Relaxed structures from a DFT study of AlF2 adsorbed on Rh(111)

They can include metastable forms and reference structures, such as a clean host or a free molecule. Learned potentials proposed many of the starting structures, and made any amorphous part.

A slab (AlF2Rh64), relaxed in rev-vdW-DF2 with the first 32 atoms held:
67
Lattice="10.7803 0 0 -5.3901 9.336 0 0 0 22.5" pbc="T T F"
Rh 0 1.556 6
Rh 2.695 1.556 6
Rh 5.39 1.556 6
Rh 8.085 1.556 6
Rh -1.347 3.89 6
Rh 1.347 3.89 6
Rh 4.043 3.89 6
Rh 6.738 3.89 6
Rh -2.695 6.224 6
Rh 0 6.224 6
Rh 2.695 6.224 6
Rh 5.39 6.224 6
Rh -4.043 8.558 6
Rh -1.348 8.558 6
Rh 1.348 8.558 6
Rh 4.043 8.558 6
Rh 1.347 0.778 8.2
Rh 4.043 0.778 8.2
Rh 6.738 0.778 8.2
Rh 9.433 0.778 8.2
Rh 0 3.112 8.2
Rh 2.695 3.112 8.2
Rh 5.39 3.112 8.2
Rh 8.085 3.112 8.2
Rh -1.347 5.446 8.2
Rh 1.347 5.446 8.2
Rh 4.043 5.446 8.2
Rh 6.738 5.446 8.2
Rh -2.695 7.78 8.2
Rh 0 7.78 8.2
Rh 2.695 7.78 8.2
Rh 5.39 7.78 8.2
Rh -0.005 0.01 10.371
Rh 2.689 0.005 10.367
Rh 5.384 0.004 10.364
Rh 8.08 0.006 10.367
Rh 1.338 2.334 10.357
Rh 4.035 2.34 10.366
Rh 6.734 2.34 10.366
Rh 9.431 2.335 10.359
Rh -2.7 4.676 10.358
Rh -0.007 4.666 10.387
Rh 2.689 4.675 10.357
Rh 5.384 4.672 10.371
Rh -1.347 6.999 10.377
Rh 1.336 7 10.379
Rh 4.034 7.004 10.368
Rh 6.734 7.005 10.368
Rh -0.008 1.56 12.542
Rh 2.684 1.563 12.534
Rh 5.382 1.562 12.527
Rh 8.076 1.565 12.535
Rh 4.033 3.897 12.534
Rh 6.73 3.895 12.533
Rh -2.717 6.232 12.531
Rh 2.698 6.23 12.53
Rh 5.38 6.23 12.532
Rh -4.052 8.567 12.532
Rh -1.359 8.573 12.529
Rh 1.343 8.573 12.528
Rh 4.036 8.563 12.531
Rh -1.39 3.884 12.554
Rh 1.374 3.88 12.553
Rh -0.011 6.258 12.573
Al -0.001 4.275 14.614
F -0.013 5.935 15.027
F -0.001 3.25 15.92

A slab (AlF2Rh64), relaxed in rev-vdW-DF2 with the first 32 atoms held:
67
Lattice="10.7803 0 0 -5.3901 9.336 0 0 0 22.5" pbc="T T F"
Rh 0 1.556 6
Rh 2.695 1.556 6
Rh 5.39 1.556 6
Rh 8.085 1.556 6
Rh -1.347 3.89 6
Rh 1.347 3.89 6
Rh 4.043 3.89 6
Rh 6.738 3.89 6
Rh -2.695 6.224 6
Rh 0 6.224 6
Rh 2.695 6.224 6
Rh 5.39 6.224 6
Rh -4.043 8.558 6
Rh -1.348 8.558 6
Rh 1.348 8.558 6
Rh 4.043 8.558 6
Rh 1.347 0.778 8.2
Rh 4.043 0.778 8.2
Rh 6.738 0.778 8.2
Rh 9.433 0.778 8.2
Rh 0 3.112 8.2
Rh 2.695 3.112 8.2
Rh 5.39 3.112 8.2
Rh 8.085 3.112 8.2
Rh -1.347 5.446 8.2
Rh 1.347 5.446 8.2
Rh 4.043 5.446 8.2
Rh 6.738 5.446 8.2
Rh -2.695 7.78 8.2
Rh 0 7.78 8.2
Rh 2.695 7.78 8.2
Rh 5.39 7.78 8.2
Rh -0.005 0.007 10.358
Rh 5.384 0.007 10.357
Rh 8.079 0.003 10.371
Rh 1.348 2.331 10.377
Rh 4.031 2.331 10.38
Rh 6.73 2.336 10.368
Rh 9.429 2.337 10.368
Rh -2.7 4.678 10.372
Rh -0.006 4.673 10.367
Rh 2.689 4.671 10.364
Rh 5.385 4.673 10.367
Rh -1.356 7.002 10.357
Rh 1.34 7.007 10.366
Rh 4.039 7.007 10.366
Rh 6.736 7.002 10.359
Rh -2.701 9.334 10.387
Rh -0.023 1.563 12.531
Rh 5.395 1.562 12.53
Rh 8.076 1.562 12.533
Rh -1.357 3.898 12.533
Rh 1.336 3.904 12.53
Rh 4.039 3.904 12.529
Rh 6.731 3.895 12.532
Rh -2.703 6.227 12.542
Rh -0.01 6.231 12.534
Rh 2.687 6.229 12.527
Rh 5.381 6.232 12.535
Rh 1.339 8.564 12.535
Rh 4.035 8.562 12.534
Rh 2.685 1.588 12.575
Rh -1.32 8.548 12.553
Rh -4.086 8.552 12.553
Al -2.698 8.931 14.613
F 2.664 1.257 15.021
F -2.693 7.911 15.923

A slab (AlF2Rh64), relaxed in rev-vdW-DF2 with the first 32 atoms held:
67
Lattice="10.7803 0 0 -5.3901 9.336 0 0 0 22.5" pbc="T T F"
Rh 0 1.556 6
Rh 2.695 1.556 6
Rh 5.39 1.556 6
Rh 8.085 1.556 6
Rh -1.347 3.89 6
Rh 1.347 3.89 6
Rh 4.043 3.89 6
Rh 6.738 3.89 6
Rh -2.695 6.224 6
Rh 0 6.224 6
Rh 2.695 6.224 6
Rh 5.39 6.224 6
Rh -4.043 8.558 6
Rh -1.348 8.558 6
Rh 1.348 8.558 6
Rh 4.043 8.558 6
Rh 1.347 0.778 8.2
Rh 4.043 0.778 8.2
Rh 6.738 0.778 8.2
Rh 9.433 0.778 8.2
Rh 0 3.112 8.2
Rh 2.695 3.112 8.2
Rh 5.39 3.112 8.2
Rh 8.085 3.112 8.2
Rh -1.347 5.446 8.2
Rh 1.347 5.446 8.2
Rh 4.043 5.446 8.2
Rh 6.738 5.446 8.2
Rh -2.695 7.78 8.2
Rh 0 7.78 8.2
Rh 2.695 7.78 8.2
Rh 5.39 7.78 8.2
Rh -4.041 7.008 10.35
Rh 2.689 0.004 10.37
Rh 5.384 0.005 10.367
Rh 8.081 0.001 10.368
Rh 10.773 0.002 10.366
Rh 1.343 2.339 10.366
Rh 4.038 2.33 10.35
Rh 6.729 2.342 10.371
Rh 9.425 2.338 10.365
Rh -0.003 4.671 10.368
Rh 2.693 4.674 10.377
Rh 5.379 4.674 10.374
Rh 8.074 4.672 10.371
Rh -1.355 7.005 10.367
Rh 1.347 7.002 10.376
Rh 4.036 7.001 10.377
Rh -0.012 1.563 12.529
Rh 2.686 1.562 12.532
Rh 5.377 1.562 12.531
Rh 8.076 1.563 12.531
Rh -1.358 3.895 12.531
Rh 1.331 3.888 12.535
Rh -2.707 6.232 12.531
Rh -0.021 6.228 12.531
Rh 5.403 6.247 12.55
Rh -4.053 8.563 12.532
Rh -1.358 8.564 12.531
Rh 1.334 8.575 12.531
Rh 4.036 8.573 12.536
Rh 4.029 3.868 12.55
Rh 6.729 3.895 12.553
Rh 2.659 6.245 12.569
Al 4.385 5.249 14.624
F 2.955 6.075 15.057
F 5.293 4.726 15.913

A slab (AlF2Rh64), relaxed in rev-vdW-DF2 with the first 32 atoms held:
67
Lattice="10.7803 0 0 -5.3901 9.336 0 0 0 22.5" pbc="T T F"
Rh 0 1.556 6
Rh 2.695 1.556 6
Rh 5.39 1.556 6
Rh 8.085 1.556 6
Rh -1.347 3.89 6
Rh 1.347 3.89 6
Rh 4.043 3.89 6
Rh 6.738 3.89 6
Rh -2.695 6.224 6
Rh 0 6.224 6
Rh 2.695 6.224 6
Rh 5.39 6.224 6
Rh -4.043 8.558 6
Rh -1.348 8.558 6
Rh 1.348 8.558 6
Rh 4.043 8.558 6
Rh 1.347 0.778 8.2
Rh 4.043 0.778 8.2
Rh 6.738 0.778 8.2
Rh 9.433 0.778 8.2
Rh 0 3.112 8.2
Rh 2.695 3.112 8.2
Rh 5.39 3.112 8.2
Rh 8.085 3.112 8.2
Rh -1.347 5.446 8.2
Rh 1.347 5.446 8.2
Rh 4.043 5.446 8.2
Rh 6.738 5.446 8.2
Rh -2.695 7.78 8.2
Rh 0 7.78 8.2
Rh 2.695 7.78 8.2
Rh 5.39 7.78 8.2
Rh 1.336 2.341 10.35
Rh 6.739 2.341 10.349
Rh 2.694 0.004 10.376
Rh 5.381 0.004 10.374
Rh 8.077 0.003 10.365
Rh 10.778 0.002 10.365
Rh 4.036 2.332 10.377
Rh 9.427 2.335 10.37
Rh -0.005 4.669 10.369
Rh 2.693 4.666 10.37
Rh 5.381 4.665 10.372
Rh 8.078 4.668 10.368
Rh -1.353 7.011 10.377
Rh 1.34 7.007 10.369
Rh 4.037 7.003 10.364
Rh 6.733 7.007 10.369
Rh -0.007 1.557 12.531
Rh 5.41 1.566 12.548
Rh 8.075 1.559 12.532
Rh -1.357 3.891 12.533
Rh 1.337 3.891 12.531
Rh 6.731 3.89 12.532
Rh -2.707 6.218 12.529
Rh -0.003 6.219 12.531
Rh 2.69 6.224 12.532
Rh 5.38 6.226 12.532
Rh -4.063 8.559 12.537
Rh 1.349 8.559 12.536
Rh 4.035 8.56 12.527
Rh 2.657 1.57 12.552
Rh 4.033 3.895 12.553
Rh -1.354 8.535 12.568
Al 4.038 1.214 14.625
F -1.358 8.899 15.058
F 4.035 2.265 15.911

A slab (AlF2Rh64), relaxed in rev-vdW-DF2 with the first 32 atoms held:
67
Lattice="10.7803 0 0 -5.3901 9.336 0 0 0 22.5" pbc="T T F"
Rh 0 1.556 6
Rh 2.695 1.556 6
Rh 5.39 1.556 6
Rh 8.085 1.556 6
Rh -1.347 3.89 6
Rh 1.347 3.89 6
Rh 4.043 3.89 6
Rh 6.738 3.89 6
Rh -2.695 6.224 6
Rh 0 6.224 6
Rh 2.695 6.224 6
Rh 5.39 6.224 6
Rh -4.043 8.558 6
Rh -1.348 8.558 6
Rh 1.348 8.558 6
Rh 4.043 8.558 6
Rh 1.347 0.778 8.2
Rh 4.043 0.778 8.2
Rh 6.738 0.778 8.2
Rh 9.433 0.778 8.2
Rh 0 3.112 8.2
Rh 2.695 3.112 8.2
Rh 5.39 3.112 8.2
Rh 8.085 3.112 8.2
Rh -1.347 5.446 8.2
Rh 1.347 5.446 8.2
Rh 4.043 5.446 8.2
Rh 6.738 5.446 8.2
Rh -2.695 7.78 8.2
Rh 0 7.78 8.2
Rh 2.695 7.78 8.2
Rh 5.39 7.78 8.2
Rh 9.427 2.33 10.349
Rh 6.726 7.008 10.35
Rh -0.004 0.004 10.37
Rh 2.692 0.001 10.365
Rh 5.383 0.002 10.369
Rh 8.082 0.006 10.368
Rh 1.341 2.339 10.365
Rh 4.038 2.338 10.364
Rh 6.736 2.343 10.372
Rh -2.696 4.675 10.377
Rh -0.008 4.674 10.374
Rh 2.687 4.672 10.369
Rh 5.391 4.671 10.37
Rh -1.351 7.001 10.376
Rh 1.336 7.002 10.377
Rh 4.039 7.005 10.369
Rh -0.008 1.564 12.532
Rh 2.689 1.562 12.527
Rh 5.383 1.564 12.532
Rh 8.082 1.562 12.532
Rh -1.346 3.868 12.548
Rh 1.348 3.888 12.536
Rh 4.04 3.895 12.532
Rh 2.698 6.23 12.531
Rh 5.384 6.232 12.531
Rh -4.048 8.564 12.531
Rh -1.359 8.575 12.537
Rh 1.347 8.571 12.529
Rh 4.037 8.565 12.533
Rh 6.729 3.896 12.553
Rh -2.726 6.25 12.552
Rh 0.016 6.241 12.568
Al -1.727 5.232 14.624
F -0.299 6.061 15.061
F -2.64 4.706 15.907
